Relaxed point defects in LaIr4Sn3Sb9 (R3)

Each is one defect in a periodic cell, named by the atoms that it adds and removes. Nearby atoms may have rearranged, and its site needn't be the most stable one. Unless it was free, the lattice is the bulk crystal's, which may come from another functional.

One La vacancy (Ir16La3Sb36Sn12, charge -3), relaxed in r2SCAN+rVV10:
67
Lattice="6.5968 -3.8087 -10.7698 0 7.6173 -10.7698 6.5968 3.8087 10.7698" pbc="T T T"
Ir 6.596 3.807 -17.499
Sb 7.617 1.8 -16.11
Sb 4.354 3.913 -16.104
Sb 7.816 5.697 -16.104
Sb 5.588 0.671 -14.425
Sb 9.819 4.507 -14.43
Sb 4.38 6.241 -14.443
Sn 8.758 1.367 -12.518
Sn 3.405 3.155 -12.529
Sn 7.637 6.894 -12.525
Ir 6.564 -0.062 -12.1
Ir 9.958 5.701 -12.102
Ir 3.273 5.766 -12.105
Sb 5.408 1.952 -10.855
Sb 8.795 3.695 -10.849
Sb 5.596 5.773 -10.844
Sn 7.67 -0.621 -9.79
Sn 2.231 5.107 -9.78
Sn 9.903 6.94 -9.791
Ir 6.596 3.805 -9.359
Sb 3.319 0.737 -9.095
Sb 10.903 2.488 -9.097
Sb 5.575 8.187 -9.085
Sb 5.585 -1.816 -8.129
Sb 7.637 1.75 -8.078
Sb 4.299 3.923 -8.076
Sb 7.851 5.736 -8.077
Sb 11.984 5.738 -8.135
Sb 2.229 7.5 -8.131
Sn 9.869 -0.708 -7.064
Sn 1.063 3.228 -7.063
Sn 8.868 8.898 -7.057
Ir 3.327 1.88 -6.734
Ir 9.895 1.935 -6.731
Ir 6.567 7.591 -6.729
Sb 5.564 0.596 -6.379
Sb 9.896 4.524 -6.388
Sb 4.33 6.289 -6.394
La 6.616 3.809 -5.538
Sn 8.834 1.299 -4.399
Sn 3.307 3.123 -4.413
Sn 7.661 7.001 -4.41
Ir 6.567 0.008 -4.05
Ir 3.325 5.73 -4.052
Ir 9.896 5.673 -4.055
Sb 10.896 0.114 -2.691
Sb 1.254 1.924 -2.694
Sb 5.387 1.942 -2.742
Sb 8.816 3.686 -2.739
Sb 5.593 5.798 -2.735
Sb 7.635 9.369 -2.695
Ir 6.596 3.809 -1.29
Sb 3.301 0.729 -0.995
Sb 10.914 2.479 -1.004
Sb 5.578 8.204 -0.984
Sb 7.629 1.718 -0.022
Sb 4.275 3.947 -0.017
Sb 7.886 5.748 -0.019
Ir 3.34 1.889 1.349
Ir 9.884 1.943 1.349
Ir 6.572 7.578 1.353
La 6.612 3.803 2.515
Sb 5.348 1.915 5.362
Sb 8.847 3.667 5.364
Sb 5.592 5.834 5.367
Ir 6.594 3.805 6.781
La 6.601 3.816 10.591

One Ir vacancy (Ir15La4Sb36Sn12, charge -1), relaxed in r2SCAN+rVV10:
67
Lattice="6.5968 -3.8087 -10.7698 0 7.6173 -10.7698 6.5968 3.8087 10.7698" pbc="T T T"
Ir 6.584 3.863 -17.387
Sb 5.568 0.599 -14.464
Sb 4.306 6.296 -14.434
La 6.543 3.84 -13.676
Sn 8.822 1.31 -12.48
Sn 7.679 6.977 -12.478
Ir 6.561 -0.019 -12.118
Ir 3.242 5.739 -12.078
Ir 9.978 5.69 -12.081
Sb 5.39 1.944 -10.814
Sb 8.811 3.696 -10.838
Sb 5.561 5.794 -10.804
Sn 7.65 -0.619 -9.79
Sn 2.191 5.023 -9.709
Sn 9.927 6.93 -9.744
Ir 6.607 3.813 -9.377
Sb 5.558 8.205 -9.067
Sb 5.577 -1.808 -8.106
Sb 7.66 1.76 -8.091
Sb 7.846 5.744 -8.085
Sb 12.031 5.736 -8.058
Sb 2.195 7.5 -8.107
Sb 4.356 3.922 -8.03
Sn 1.08 3.309 -7.288
Ir 3.303 1.883 -6.761
Ir 9.909 1.954 -6.743
Ir 6.563 7.587 -6.724
Sb 5.556 0.603 -6.369
Sb 9.887 4.557 -6.386
Sb 4.328 6.289 -6.38
La 6.652 3.789 -5.515
Sb 7.887 -1.855 -5.35
Sb 1.037 5.584 -5.384
Sb 10.862 7.74 -5.399
Sn 8.834 1.309 -4.402
Sn 3.266 3.128 -4.436
Sn 7.652 7 -4.395
Ir 6.561 -0.028 -4.024
Ir 9.92 5.697 -4.032
Ir 3.297 5.75 -4.035
Sb 3.337 8.34 -3.651
Sb 5.342 1.917 -2.756
Sb 10.903 0.119 -2.689
Sb 1.244 1.925 -2.686
Sb 8.83 3.699 -2.714
Sb 5.586 5.785 -2.729
Sb 7.589 9.357 -2.677
Sn 9.87 6.915 -1.687
Ir 6.587 3.766 -1.338
Sb 3.271 0.717 -0.99
Sb 10.92 2.48 -1.003
Sb 5.611 8.157 -0.838
Sb 7.635 1.733 -0.013
Sb 4.292 3.948 0.017
Sb 7.761 5.719 0.015
Ir 9.886 1.942 1.346
Ir 3.32 1.882 1.35
Sb 9.893 4.542 1.654
Sb 4.407 6.37 1.676
La 6.637 3.824 2.494
Sn 8.819 1.317 3.68
Sn 3.325 3.142 3.665
Sb 5.383 1.94 5.332
Sb 8.815 3.703 5.332
Sb 5.606 5.828 5.297
Ir 6.591 3.821 6.763
La 6.583 3.776 10.637

One Ir vacancy (Ir15La4Sb36Sn12, charge -3), relaxed in r2SCAN+rVV10:
67
Lattice="6.5968 -3.8087 -10.7698 0 7.6173 -10.7698 6.5968 3.8087 10.7698" pbc="T T T"
Sb 4.362 3.914 -16.147
Sb 5.595 0.594 -14.472
Sb 9.886 4.58 -14.485
Sb 4.288 6.289 -14.485
La 6.628 3.825 -13.872
Sn 8.8 1.335 -12.494
Sn 3.335 3.135 -12.495
Sn 7.655 6.985 -12.487
Ir 6.564 -0.027 -12.1
Ir 9.934 5.701 -12.102
Ir 3.289 5.754 -12.108
Sb 5.391 1.946 -10.817
Sb 8.802 3.702 -10.828
Sb 5.586 5.798 -10.82
Sn 7.627 -0.641 -9.755
Sn 2.263 5.133 -9.746
Sn 9.928 6.913 -9.748
Ir 6.595 3.82 -9.361
Sb 3.334 0.714 -9.06
Sb 10.92 2.497 -9.085
Sb 5.56 8.2 -9.065
Sb 7.631 1.764 -8.07
Sb 7.853 5.737 -8.062
Sb 12.083 5.749 -8.068
Sb 2.178 7.534 -8.102
Sb 5.565 -1.839 -8.006
Sb 4.313 3.939 -8.039
Sn 9.882 -0.691 -7.094
Ir 3.317 1.902 -6.725
Ir 9.885 1.937 -6.721
Ir 6.577 7.598 -6.722
Sb 5.57 0.655 -6.354
Sb 9.909 4.538 -6.384
Sb 4.343 6.283 -6.38
Sb 1.029 5.626 -5.471
Sb 7.75 -1.905 -5.425
La 6.664 3.81 -5.428
Sn 8.834 1.271 -4.384
Sn 3.26 3.161 -4.409
Sn 7.682 7.021 -4.399
Ir 6.559 0.002 -4.021
Ir 9.903 5.673 -4.031
Ir 3.289 5.771 -4.04
Sb 10.91 0.122 -2.663
Sb 1.244 1.92 -2.666
Sb 5.354 1.948 -2.73
Sb 8.831 3.666 -2.716
Sb 5.571 5.806 -2.727
Sb 7.629 9.381 -2.677
Ir 6.591 3.814 -1.298
Sb 3.278 0.724 -0.981
Sb 10.934 2.471 -0.981
Sb 5.567 8.207 -0.985
Sb 7.646 1.749 -0.015
Sb 4.279 3.956 -0.024
Sb 7.877 5.73 -0.004
La 6.581 11.365 -0.005
Ir 3.359 1.905 1.338
Ir 6.566 7.575 1.335
Ir 9.893 1.945 1.356
La 6.58 3.797 2.436
Sn 8.836 1.315 3.693
Sn 7.651 6.985 3.662
Sb 5.388 1.943 5.333
Sb 8.811 3.704 5.33
Sb 5.586 5.796 5.34
Ir 6.592 3.81 6.782

One Ir vacancy (Ir15La4Sb36Sn12, charge -2, atomic moments summing to 0.6 μB), relaxed in r2SCAN+rVV10:
67
Lattice="6.5968 -3.8087 -10.7698 0 7.6173 -10.7698 6.5968 3.8087 10.7698" pbc="T T T"
Ir 6.585 3.859 -17.389
Sb 5.568 0.603 -14.462
Sb 4.308 6.294 -14.449
La 6.53 3.83 -13.678
Sn 8.816 1.324 -12.48
Sn 7.681 6.973 -12.473
Ir 6.562 -0.016 -12.12
Ir 3.26 5.741 -12.095
Ir 9.984 5.694 -12.076
Sb 5.396 1.948 -10.819
Sb 8.815 3.694 -10.841
Sb 5.56 5.795 -10.803
Sn 7.648 -0.629 -9.795
Sn 2.111 5.062 -9.749
Sn 9.93 6.928 -9.736
Ir 6.605 3.812 -9.375
Sb 3.301 0.735 -9.122
Sb 5.559 8.213 -9.063
Sb 5.58 -1.807 -8.104
Sb 7.668 1.76 -8.098
Sb 7.844 5.741 -8.082
Sb 12.041 5.728 -8.058
Sb 2.198 7.488 -8.113
Sb 4.333 3.934 -8.049
Sn 1.077 3.325 -7.299
Ir 3.304 1.888 -6.766
Ir 9.897 1.95 -6.728
Ir 6.565 7.588 -6.723
Sb 5.558 0.608 -6.371
Sb 9.888 4.557 -6.386
Sb 4.335 6.275 -6.382
La 6.656 3.785 -5.525
Sb 1.037 5.585 -5.377
Sb 10.863 7.739 -5.404
Sb 7.886 -1.859 -5.343
Sn 8.832 1.313 -4.39
Sn 3.266 3.13 -4.441
Sn 7.649 6.994 -4.396
Ir 6.561 -0.025 -4.02
Ir 3.295 5.749 -4.036
Ir 9.921 5.7 -4.03
Sb 3.339 8.336 -3.641
Sb 5.341 1.924 -2.753
Sb 10.908 0.119 -2.684
Sb 1.246 1.926 -2.687
Sb 8.829 3.702 -2.708
Sb 5.589 5.783 -2.737
Sb 7.592 9.355 -2.676
Sn 9.874 6.918 -1.687
Ir 6.587 3.768 -1.331
Sb 3.271 0.713 -0.99
Sb 10.928 2.472 -1.003
Sb 5.622 8.148 -0.801
La 6.575 11.362 -0.153
Sb 7.633 1.737 -0.006
Sb 4.286 3.951 0.016
Sb 7.766 5.723 0.01
Ir 9.888 1.942 1.347
Ir 3.318 1.88 1.352
Sb 4.46 6.32 1.705
La 6.64 3.862 2.521
Sn 8.814 1.322 3.678
Sn 3.322 3.141 3.668
Sb 5.38 1.937 5.335
Sb 8.81 3.707 5.32
Sb 5.605 5.832 5.301
Ir 6.592 3.819 6.76

One Sn vacancy (Ir16La4Sb36Sn11, charge -4), relaxed in r2SCAN+rVV10:
67
Lattice="6.5968 -3.8087 -10.7698 0 7.6173 -10.7698 6.5968 3.8087 10.7698" pbc="T T T"
Ir 6.595 3.818 -17.44
Sb 9.889 4.533 -14.451
Sb 5.579 0.613 -14.445
La 6.503 3.899 -13.591
Sn 8.825 1.326 -12.48
Sn 3.291 3.208 -12.44
Sn 7.619 6.994 -12.436
Ir 3.341 5.813 -12.236
Ir 6.572 -0.002 -12.112
Ir 9.911 5.696 -12.108
Sb 5.378 1.951 -10.808
Sb 8.772 3.701 -10.832
Sb 5.466 5.791 -10.741
La 0.459 7.124 -10.695
Sn 7.648 -0.674 -9.808
Sn 9.952 6.952 -9.788
Ir 6.594 3.8 -9.346
Sb 3.28 0.74 -9.056
Sb 10.839 2.485 -9.083
Sb 4.164 3.973 -8.207
Sb 2.237 7.378 -8.184
Sb 5.596 -1.849 -8.15
Sb 7.634 1.719 -8.09
Sb 7.863 5.733 -8.072
Sb 11.975 5.715 -8.094
Sn 1.157 3.319 -7.191
Ir 3.356 1.899 -6.709
Ir 9.881 1.919 -6.71
Ir 6.56 7.568 -6.707
Sb 5.565 0.555 -6.382
Sb 4.303 6.266 -6.431
Sb 9.847 4.514 -6.328
La 6.402 3.752 -5.747
Sb 7.86 -1.885 -5.388
Sb 1.038 5.595 -5.367
Sb 10.884 7.753 -5.399
Sn 8.854 1.329 -4.355
Sn 3.276 3.119 -4.38
Sn 7.661 6.963 -4.396
Ir 6.594 -0.005 -4.034
Ir 9.952 5.723 -3.996
Ir 3.305 5.75 -4.042
Sb 4.325 -1.289 -3.755
Sb 5.432 1.983 -2.751
Sb 1.242 1.907 -2.65
Sb 8.847 3.709 -2.692
Sb 5.601 5.8 -2.73
Sb 7.662 9.358 -2.714
Sb 10.922 0.126 -2.647
Ir 6.615 3.846 -1.256
Sb 3.349 0.734 -1.021
Sb 10.954 2.458 -0.972
Sb 5.548 8.182 -0.958
Sb 7.619 1.775 0.033
Sb 4.288 3.926 0.004
Sb 7.86 5.835 0.045
Ir 3.328 1.876 1.343
Ir 9.871 1.953 1.372
Ir 6.431 7.528 1.386
Sb 5.575 0.635 1.737
La 6.532 4.018 2.541
Sn 8.789 1.322 3.686
Sn 3.298 3.101 3.669
Sb 5.383 1.933 5.337
Sb 8.799 3.713 5.314
Sb 5.616 5.827 5.323
Ir 6.592 3.815 6.771

One Sb vacancy (Ir16La4Sb35Sn12, charge +3), relaxed in r2SCAN+rVV10:
67
Lattice="6.5968 -3.8087 -10.7698 0 7.6173 -10.7698 6.5968 3.8087 10.7698" pbc="T T T"
Ir 6.487 3.825 -17.376
Sb 7.841 5.7 -16.17
Sb 5.575 0.588 -14.482
Sb 9.899 4.549 -14.458
Sb 4.332 6.314 -14.444
La 6.654 3.814 -13.583
Sn 8.797 1.304 -12.481
Sn 3.315 3.117 -12.488
Ir 6.538 -0.028 -12.122
Ir 9.929 5.704 -12.112
Ir 3.293 5.775 -12.102
Sb 5.376 1.934 -10.814
Sb 8.824 3.702 -10.807
Sb 5.595 5.812 -10.811
Sn 2.264 4.947 -9.878
Sn 7.667 -0.63 -9.818
Sn 9.863 6.939 -9.785
Ir 6.584 3.817 -9.387
Sb 3.305 0.724 -9.074
Sb 10.923 2.511 -9.069
Sb 5.523 8.191 -9.059
Sb 5.552 -1.857 -8.102
Sb 7.629 1.737 -8.113
Sb 7.831 5.739 -8.075
Sb 11.99 5.799 -8.129
Sb 4.326 3.937 -8.035
Sn 1.061 3.207 -7.079
Sn 8.819 8.911 -7.089
Ir 3.324 1.88 -6.737
Ir 9.876 1.953 -6.733
Ir 6.538 7.593 -6.714
Sb 5.566 0.577 -6.398
Sb 9.929 4.548 -6.411
Sb 4.498 6.143 -6.252
La 6.797 3.68 -5.507
Sb 1.054 5.603 -5.439
Sb 10.852 7.747 -5.362
Sn 8.854 1.261 -4.403
Sn 3.316 3.134 -4.411
Sn 7.637 7.003 -4.369
Ir 6.577 -0.03 -4.052
Ir 9.912 5.688 -4.054
Ir 3.28 5.769 -4.026
Sb 10.881 0.118 -2.712
Sb 1.246 1.934 -2.704
Sb 5.384 1.929 -2.74
Sb 8.804 3.702 -2.733
Sb 5.569 5.806 -2.696
Sb 7.63 9.389 -2.691
Sn 7.667 -0.59 -1.708
Ir 6.582 3.808 -1.286
Sb 3.265 0.744 -0.995
Sb 10.877 2.513 -1.022
Sb 5.557 8.206 -0.987
La 13.04 0.029 -0.238
Sb 7.61 1.752 0.013
Sb 4.293 3.958 -0.014
Sb 7.842 5.729 0.019
Ir 9.877 1.948 1.339
Ir 3.37 1.963 1.304
Ir 6.566 7.632 1.368
La 6.651 3.789 2.602
Sn 3.322 3.142 3.638
Sb 5.375 1.941 5.346
Sb 5.578 5.8 5.342
Sb 8.84 3.698 5.366
Ir 6.593 3.81 6.774

One Sb vacancy (Ir16La4Sb35Sn12, charge -1), relaxed in r2SCAN+rVV10:
67
Lattice="6.5968 -3.8087 -10.7698 0 7.6173 -10.7698 6.5968 3.8087 10.7698" pbc="T T T"
Ir 6.597 3.803 -17.442
Sb 4.36 4.104 -15.886
La 6.617 3.754 -13.602
Ir 6.567 -0.045 -12.117
Ir 3.27 5.722 -12.061
Ir 9.934 5.684 -12.113
Sb 5.394 1.927 -10.832
Sb 8.836 3.672 -10.818
Sb 5.571 5.787 -10.834
Sn 7.645 -0.64 -9.79
Sn 2.219 5.113 -9.777
Sn 9.9 6.936 -9.79
Ir 6.6 3.803 -9.388
Sb 3.314 0.727 -9.09
Sb 5.576 -1.835 -8.093
Sb 7.588 1.728 -8.06
Sb 4.298 3.94 -8.102
Sb 7.853 5.736 -8.089
Sb 11.968 5.76 -8.104
Sb 2.2 7.506 -8.146
Sn 8.898 8.914 -7.001
Ir 3.309 1.92 -6.781
Ir 9.871 1.947 -6.742
Ir 6.58 7.589 -6.731
Sb 9.897 4.55 -6.386
Sb 4.319 6.313 -6.407
Sb 5.487 0.547 -6.323
La 6.588 3.809 -5.609
Sb 7.848 -1.885 -5.373
Sb 2.297 -0.134 -5.392
Sb 1.026 5.563 -5.38
Sn 8.853 1.317 -4.4
Sn 3.306 3.122 -4.436
Sn 7.682 6.979 -4.422
Ir 3.294 5.744 -4.05
Ir 6.632 0.02 -4.047
Ir 9.92 5.659 -4.044
Sb 12.158 4.392 -3.688
Sb 3.303 8.335 -3.695
Sb 5.379 1.916 -2.769
Sb 5.588 5.791 -2.756
Sb 7.717 9.393 -2.763
Sb 10.888 0.11 -2.694
Sb 1.26 1.913 -2.714
Sb 8.809 3.683 -2.724
Sn 7.674 -0.606 -1.728
Sn 2.254 5.078 -1.704
Sn 9.893 6.93 -1.733
Ir 6.577 3.793 -1.316
Sb 3.306 0.695 -1.028
Sb 10.912 2.474 -0.995
Sb 5.604 8.218 -1.033
Sb 7.627 1.756 0.013
Sb 4.312 3.918 0.014
Sb 7.833 5.726 -0.01
Ir 3.324 1.869 1.327
Ir 6.556 7.598 1.334
Ir 9.894 1.937 1.367
Sb 5.58 0.607 1.702
Sb 4.327 6.29 1.692
La 6.772 3.858 2.669
Sn 3.318 3.124 3.654
Sn 7.638 7.024 3.671
Sb 5.388 1.933 5.33
Sb 5.569 5.796 5.334
Ir 6.564 3.811 6.769
La 6.563 3.791 10.556

One Sb vacancy (Ir16La4Sb35Sn12, charge -3), relaxed in r2SCAN+rVV10:
67
Lattice="6.5968 -3.8087 -10.7698 0 7.6173 -10.7698 6.5968 3.8087 10.7698" pbc="T T T"
Ir 6.71 3.779 -17.467
La 5.602 3.763 -14.717
Sb 9.85 4.505 -14.417
Sn 8.771 1.363 -12.508
Sn 7.654 6.888 -12.514
Sn 3.304 3.118 -12.427
Ir 6.585 -0.077 -12.06
Ir 9.966 5.691 -12.082
Ir 3.28 5.764 -12.106
Sb 5.606 5.75 -10.863
Sb 5.417 1.949 -10.832
Sb 8.797 3.695 -10.839
Sn 2.274 5.109 -9.757
Sn 9.94 6.924 -9.765
Sn 7.655 -0.638 -9.716
Ir 6.608 3.809 -9.346
Sb 3.331 0.725 -9.069
Sb 10.893 2.534 -9.074
Sb 5.589 8.162 -9.08
Sb 7.875 5.736 -8.064
Sb 12.012 5.785 -8.065
Sb 2.312 7.501 -8.133
Sb 5.549 -1.887 -7.964
Sb 7.634 1.766 -8.037
Sb 4.329 3.932 -8.046
Sn 9.911 -0.671 -7.076
Sn 1.07 3.174 -7.087
Ir 3.34 1.893 -6.726
Ir 9.898 1.959 -6.709
Ir 6.605 7.601 -6.71
Sb 5.586 0.619 -6.356
Sb 4.373 6.293 -6.372
Sb 9.925 4.581 -6.334
La 6.674 3.915 -5.455
Sb 7.894 -1.878 -5.369
Sb 1.1 5.515 -5.388
Sn 8.851 1.299 -4.364
Sn 3.349 3.11 -4.386
Sn 7.882 7.101 -4.447
Ir 6.587 -0.009 -4.036
Ir 9.939 5.609 -3.974
Ir 3.36 5.722 -4.034
Sb 4.187 -1.201 -3.777
Sb 12.185 4.313 -3.649
Sb 1.282 1.906 -2.653
Sb 5.41 1.919 -2.713
Sb 8.831 3.647 -2.663
Sb 5.661 5.816 -2.741
Sb 7.63 9.391 -2.662
Sb 10.915 0.108 -2.649
Ir 6.598 3.797 -1.247
Sb 3.343 0.723 -0.973
Sb 10.935 2.449 -0.952
Sb 5.593 8.208 -0.964
La 0.08 0.038 -0.051
Sb 7.65 1.697 -0.009
Sb 4.263 3.978 -0.02
Sb 7.855 5.731 0.04
Ir 3.387 1.914 1.355
Ir 9.901 1.919 1.401
Ir 6.578 7.604 1.373
La 6.492 3.813 2.437
Sn 8.744 1.416 3.676
Sb 8.775 3.752 5.328
Sb 5.589 5.786 5.349
Sb 5.362 1.915 5.381
Ir 6.593 3.811 6.801

One Sb vacancy (Ir16La4Sb35Sn12, charge +2, atomic moments summing to 0.6 μB), relaxed in r2SCAN+rVV10:
67
Lattice="6.5968 -3.8087 -10.7698 0 7.6173 -10.7698 6.5968 3.8087 10.7698" pbc="T T T"
Ir 6.491 3.822 -17.378
Sb 5.582 0.591 -14.479
Sb 9.895 4.545 -14.462
Sb 4.335 6.309 -14.444
La 6.668 3.803 -13.58
Sn 8.802 1.305 -12.471
Sn 3.324 3.121 -12.488
Ir 6.542 -0.03 -12.116
Ir 9.926 5.703 -12.115
Ir 3.297 5.778 -12.101
Sb 5.38 1.933 -10.81
Sb 8.821 3.704 -10.808
Sb 5.599 5.818 -10.809
Sn 2.276 4.947 -9.869
Sn 7.676 -0.63 -9.814
Sn 9.867 6.939 -9.787
Ir 6.586 3.818 -9.384
Sb 3.301 0.723 -9.07
Sb 10.923 2.509 -9.078
Sb 5.508 8.181 -9.033
Sb 5.556 -1.854 -8.1
Sb 7.632 1.742 -8.104
Sb 7.842 5.736 -8.069
Sb 11.989 5.797 -8.129
Sb 4.317 3.938 -8.044
Sn 1.06 3.204 -7.079
Sn 8.828 8.914 -7.09
Ir 3.324 1.883 -6.733
Ir 9.888 1.942 -6.735
Ir 6.566 7.592 -6.713
Sb 5.57 0.586 -6.394
Sb 9.925 4.538 -6.403
Sb 4.45 6.176 -6.296
La 6.746 3.74 -5.515
Sb 7.84 -1.91 -5.4
Sb 1.055 5.601 -5.433
Sb 10.858 7.745 -5.358
Sn 8.843 1.273 -4.411
Sn 3.314 3.139 -4.411
Sn 7.646 6.998 -4.373
Ir 6.575 -0.027 -4.046
Ir 9.92 5.684 -4.047
Ir 3.27 5.766 -4.02
Sb 10.876 0.117 -2.719
Sb 1.247 1.933 -2.705
Sb 5.386 1.933 -2.742
Sb 8.804 3.701 -2.733
Sb 5.567 5.805 -2.701
Sb 7.633 9.384 -2.689
Sn 7.663 -0.591 -1.709
Ir 6.588 3.81 -1.286
Sb 3.276 0.751 -0.998
Sb 10.881 2.508 -1.022
Sb 5.557 8.203 -0.988
La 13.04 0.023 -0.249
Sb 7.597 1.747 0.025
Sb 4.291 3.958 -0.019
Sb 7.846 5.732 0.017
Ir 9.88 1.947 1.338
Ir 3.37 1.956 1.306
Ir 6.567 7.631 1.368
La 6.636 3.777 2.591
Sn 3.314 3.119 3.645
Sb 5.379 1.928 5.341
Sb 5.583 5.795 5.34
Sb 8.839 3.698 5.366
Ir 6.591 3.802 6.773

One Sb vacancy (Ir16La4Sb35Sn12, charge -2, atomic moments summing to 0.6 μB), relaxed in r2SCAN+rVV10:
67
Lattice="6.5968 -3.8087 -10.7698 0 7.6173 -10.7698 6.5968 3.8087 10.7698" pbc="T T T"
Ir 6.705 3.788 -17.478
La 5.591 3.762 -14.743
Sb 9.854 4.505 -14.415
Sn 8.776 1.362 -12.502
Sn 7.651 6.888 -12.511
Sn 3.309 3.124 -12.419
Ir 6.586 -0.081 -12.058
Ir 9.966 5.692 -12.084
Ir 3.279 5.771 -12.09
Sb 5.418 1.946 -10.822
Sb 8.795 3.698 -10.836
Sb 5.607 5.757 -10.849
Sn 2.253 5.095 -9.764
Sn 9.93 6.928 -9.77
Sn 7.667 -0.633 -9.725
Ir 6.605 3.81 -9.341
Sb 3.331 0.728 -9.069
Sb 10.887 2.529 -9.074
Sb 5.598 8.173 -9.077
Sb 7.873 5.739 -8.063
Sb 12.016 5.778 -8.091
Sb 2.32 7.498 -8.115
Sb 5.549 -1.873 -7.981
Sb 7.638 1.768 -8.036
Sb 4.321 3.935 -8.047
Sn 9.923 -0.658 -7.064
Sn 1.066 3.166 -7.088
Ir 3.343 1.894 -6.725
Ir 9.9 1.973 -6.703
Ir 6.606 7.604 -6.707
Sb 5.585 0.61 -6.358
Sb 4.379 6.295 -6.363
Sb 9.927 4.59 -6.327
La 6.669 3.895 -5.471
Sb 7.908 -1.871 -5.366
Sb 1.112 5.505 -5.392
Sn 8.843 1.304 -4.365
Sn 3.356 3.109 -4.386
Sn 7.883 7.095 -4.448
Ir 6.583 -0.014 -4.037
Ir 9.951 5.618 -3.968
Ir 3.362 5.72 -4.031
Sb 4.186 -1.201 -3.766
Sb 12.189 4.31 -3.645
Sb 10.904 0.111 -2.657
Sb 1.29 1.91 -2.657
Sb 5.414 1.917 -2.707
Sb 8.832 3.652 -2.66
Sb 5.659 5.806 -2.741
Sb 7.635 9.382 -2.663
Ir 6.601 3.799 -1.245
Sb 3.342 0.731 -0.961
Sb 10.928 2.456 -0.955
Sb 5.588 8.196 -0.971
La 0.051 0.021 -0.125
Sb 7.65 1.698 -0.008
Sb 4.266 3.968 -0.014
Sb 7.859 5.728 0.036
Ir 3.38 1.912 1.379
Ir 9.897 1.922 1.4
Ir 6.572 7.592 1.372
La 6.496 3.813 2.437
Sn 8.738 1.423 3.674
Sb 8.773 3.753 5.334
Sb 5.367 1.916 5.391
Sb 5.591 5.783 5.356
Ir 6.595 3.811 6.812

One Sb vacancy (Ir16La4Sb35Sn12, charge -4, atomic moments summing to 0.6 μB), relaxed in r2SCAN+rVV10:
67
Lattice="6.5968 -3.8087 -10.7698 0 7.6173 -10.7698 6.5968 3.8087 10.7698" pbc="T T T"
Ir 6.716 3.785 -17.478
La 5.579 3.778 -14.754
Sb 5.59 0.518 -14.42
Sb 9.849 4.508 -14.418
Sn 8.778 1.364 -12.501
Sn 7.648 6.883 -12.514
Sn 3.302 3.122 -12.434
Ir 6.587 -0.068 -12.064
Ir 9.966 5.694 -12.08
Ir 3.278 5.766 -12.092
Sb 5.607 5.75 -10.859
Sb 5.416 1.955 -10.833
Sb 8.803 3.694 -10.83
Sn 2.273 5.11 -9.751
Sn 9.928 6.933 -9.762
Sn 7.647 -0.644 -9.716
Ir 6.612 3.809 -9.342
Sb 3.33 0.727 -9.072
Sb 10.905 2.523 -9.068
Sb 5.59 8.165 -9.078
Sb 7.874 5.737 -8.051
Sb 12.011 5.791 -8.068
Sb 2.312 7.503 -8.141
Sb 5.537 -1.884 -7.969
Sb 7.636 1.764 -8.036
Sb 4.329 3.928 -8.042
Sn 9.918 -0.664 -7.078
Sn 1.063 3.177 -7.084
Ir 3.332 1.893 -6.724
Ir 9.898 1.965 -6.705
Ir 6.584 7.592 -6.709
Sb 4.367 6.286 -6.372
Sb 5.585 0.633 -6.346
Sb 9.932 4.589 -6.329
Sb 7.894 -1.873 -5.372
La 6.693 3.903 -5.434
Sb 1.098 5.523 -5.386
Sn 7.892 7.106 -4.469
Sn 8.848 1.294 -4.364
Sn 3.347 3.111 -4.387
Ir 6.586 -0.01 -4.034
Ir 9.933 5.602 -3.966
Ir 3.356 5.724 -4.03
Sb 4.189 -1.197 -3.764
Sb 10.915 0.11 -2.651
Sb 1.28 1.907 -2.653
Sb 5.404 1.918 -2.712
Sb 8.817 3.643 -2.669
Sb 5.665 5.816 -2.747
Sb 7.636 9.388 -2.662
Ir 6.591 3.795 -1.247
Sb 3.333 0.723 -0.967
Sb 10.938 2.456 -0.968
Sb 5.594 8.21 -0.968
La 0.041 0.03 -0.046
Sb 7.653 1.697 -0.012
Sb 4.264 3.979 -0.018
Sb 7.85 5.728 0.039
Ir 3.387 1.921 1.355
Ir 9.907 1.933 1.369
Ir 6.579 7.61 1.372
La 6.535 3.763 2.455
Sn 8.797 1.387 3.702
Sb 8.773 3.73 5.313
Sb 5.593 5.789 5.348
Sb 5.367 1.914 5.377
Ir 6.595 3.809 6.802
